Relaxed surfaces of SrO2 (I4/mmm)

Miller indices refer to the conventional cell with roughly a = 3.6 Å, c = 6.6 Å. A slab's termination, or an adsorbate's site, needn't be the most stable one. Unless it was free, the lattice is the bulk crystal's, which may come from another functional.

A (110) slab (12 O and 6 Sr atoms), relaxed in r2SCAN:
18
Lattice="4.1708 0 0 -1.1699 4.0034 0 0 0 27.9081" pbc="T T F"
O 2.098 1.554 7.726
O 0.903 2.449 7.726
Sr 0 0 7.751
O 3.575 0.446 10.194
Sr 1.5 2.002 10.191
O -0.575 3.557 10.194
Sr 0 0 12.704
O 2.096 1.555 12.704
O 0.905 2.448 12.704
O 3.575 0.446 15.204
Sr 1.5 2.002 15.204
O -0.574 3.557 15.204
Sr 0 0 17.717
O 2.096 1.555 17.714
O 0.905 2.448 17.714
O 3.574 0.448 20.182
Sr 1.5 2.002 20.157
O -0.573 3.556 20.182

A (111) slab (20 O and 10 Sr atoms), relaxed in r2SCAN with the first 12 atoms held:
30
Lattice="5.0033 0 0 -2.5016 7.128 0 0 0 26.4636" pbc="T T F"
O 0 4.675 11.214
Sr 2.502 5.372 11.475
O 0 6.069 11.736
O 0 0.672 12.385
Sr 2.502 1.369 12.646
O 0 2.066 12.907
O 2.502 3.797 13.556
Sr 0 4.494 13.817
O 2.502 5.191 14.079
O 0 6.922 14.728
Sr 0 0.491 14.989
O 2.502 1.188 15.25
O 0 2.614 7.656
Sr 2.502 3.436 8.018
O 0 3.942 8.344
O 2.502 5.692 8.74
Sr 0 6.256 9.179
O 2.502 6.892 9.593
O 2.502 1.596 9.726
Sr 0 2.184 10.165
O 2.502 2.865 10.513
O 0 2.999 15.95
Sr 2.502 3.68 16.299
O 0 4.267 16.738
O 2.502 6.1 16.871
Sr 0 6.735 17.285
O 0 0.172 17.724
O 2.502 1.921 18.119
Sr 0 2.427 18.446
O 2.502 3.249 18.808
